Relaxed structures from a DFT study of Al on Ti's site next to a vacancy of O in TiO2 (P42/mnm)

They can include metastable forms, forms that only their symmetry keeps from distorting, and reference structures, such as a clean host or a free molecule. Many lattices were held, and may come from another functional. Learned potentials proposed many of the starting structures, and made any amorphous part.

A supercell with the defect (1 Al, 95 O and 47 Ti atoms, charge +2, net moment 1 μB), relaxed in HSE06:
143
Lattice="0 9.1924 8.8595 9.1924 0 -8.8595 0 9.1924 -8.8595" pbc="T T T"
O 7.801 7.774 -14.752
Ti 9.131 9.247 -14.734
Ti 6.943 6.901 -13.276
O 8.295 10.077 -13.297
Ti 9.106 4.533 -11.8
O 7.78 7.792 -11.797
Ti 4.49 9.115 -11.791
O 6.006 10.596 -11.788
O 7.785 12.378 -11.837
Ti 9.092 13.749 -11.844
Ti 6.975 11.479 -10.41
O 8.282 5.476 -10.319
Ti 6.895 6.93 -10.318
O 5.439 8.274 -10.281
O 3.683 10.031 -10.288
O 8.308 10.107 -10.337
O 5.514 12.903 -10.343
O 8.332 14.696 -10.342
O 7.777 3.177 -8.857
Ti 9.176 4.602 -8.864
O 7.779 7.805 -8.862
Ti 4.814 9.42 -8.855
O 1.404 10.589 -8.855
O 6.066 10.664 -8.853
O 3.211 12.373 -8.863
O 7.832 12.423 -8.864
O 6.012 15.191 -8.86
O 7.808 16.973 -8.863
O 5.993 6 -8.847
Ti 0.087 9.105 -8.763
Ti 4.645 13.756 -8.843
O 8.338 0.845 -7.384
Ti 6.842 2.429 -7.394
O 5.463 3.726 -7.383
O 8.292 5.484 -7.386
O 3.629 5.59 -7.35
Ti 6.855 6.835 -7.373
O 0.997 8.228 -7.397
O 5.452 8.292 -7.419
O 3.694 10.049 -7.42
O 8.307 10.115 -7.377
Ti 2.269 11.439 -7.369
Ti 7.04 11.624 -7.36
O 5.519 12.902 -7.384
O 8.322 14.692 -7.385
Ti 6.9 16.015 -7.363
Al 2.084 6.691 -7.248
O 3.146 7.752 -6.044
O 5.985 1.398 -5.916
O 3.189 3.201 -5.892
O 7.768 3.182 -5.911
Ti 9.189 4.544 -5.917
Ti 4.489 4.696 -5.93
O 5.989 6.001 -5.914
O 7.775 7.801 -5.908
Ti 9.128 9.222 -5.873
Ti 4.708 9.273 -5.917
O 1.411 10.589 -5.911
O 6.012 10.607 -5.92
O 3.206 12.372 -5.908
O 7.793 12.394 -5.872
Ti 4.538 13.824 -5.923
O 6.007 15.187 -5.906
O 1.346 5.954 -5.817
Ti 6.772 2.261 -4.457
O 5.46 8.283 -4.46
O 3.689 10.057 -4.456
O 3.697 0.876 -4.401
Ti 2.374 2.301 -4.416
O 5.479 3.699 -4.429
O 3.689 5.528 -4.437
O 8.283 5.476 -4.439
Ti 6.917 6.927 -4.414
O 0.928 8.293 -4.423
O 8.302 10.085 -4.417
Ti 2.324 11.52 -4.415
Ti 6.819 11.486 -4.374
O 0.879 12.88 -4.443
O 5.493 12.889 -4.413
O 3.701 14.695 -4.445
O 8.277 14.662 -4.394
O 5.474 17.482 -4.414
Ti 2.168 6.818 -4.303
Ti 4.69 4.609 -2.954
O 6.001 5.998 -2.957
O 7.79 7.784 -2.96
Ti 4.522 9.163 -2.954
O 1.403 10.6 -2.952
O 5.988 10.58 -2.952
O 3.188 12.389 -2.96
Ti 4.672 13.806 -2.95
O 1.363 15.14 -3.039
O 3.197 3.185 -2.94
O 1.382 5.981 -2.913
O 3.178 7.771 -2.944
Ti 0.078 9.202 -2.928
O 7.765 12.361 -2.933
O 5.989 15.197 -2.942
O 3.158 16.941 -2.935
Ti 2.122 15.903 -1.66
O 0.882 3.687 -1.461
O 3.708 5.492 -1.472
Ti 6.905 6.97 -1.456
O 0.893 8.308 -1.468
O 5.487 8.297 -1.484
O 3.701 10.077 -1.481
O 8.305 10.061 -1.475
Ti 2.287 11.55 -1.458
O 0.912 12.919 -1.48
O 5.448 12.925 -1.46
O 3.68 14.744 -1.46
O 0.961 17.462 -1.469
Ti 2.307 2.349 -1.448
Ti 2.395 6.846 -1.428
Ti 6.968 11.339 -1.448
O 1.401 5.991 -0.001
O 3.192 7.779 0.009
Ti 0.007 9.155 0.009
Ti 4.596 9.23 0.006
O 1.406 10.604 0.004
O 5.996 10.59 0.011
O 3.186 12.403 0.003
Ti 0.029 13.838 -0.002
Ti 4.556 13.79 -0.05
O 1.487 15.265 0.019
Ti 2.232 6.904 1.441
O 0.89 3.694 1.479
O 3.703 5.478 1.474
O 0.889 8.289 1.47
O 5.492 8.298 1.482
O 3.706 10.082 1.478
Ti 2.273 11.427 1.497
O 0.906 12.915 1.485
O 1.402 6.001 2.945
O 3.193 7.791 2.928
Ti 4.663 9.148 2.944
O 1.408 10.597 2.955
Ti 0.055 13.741 2.989
Ti 2.33 6.923 4.307
O 0.903 8.299 4.424
O 0.876 12.872 4.462
Ti 0.099 9.222 5.912
O 1.41 10.581 5.919
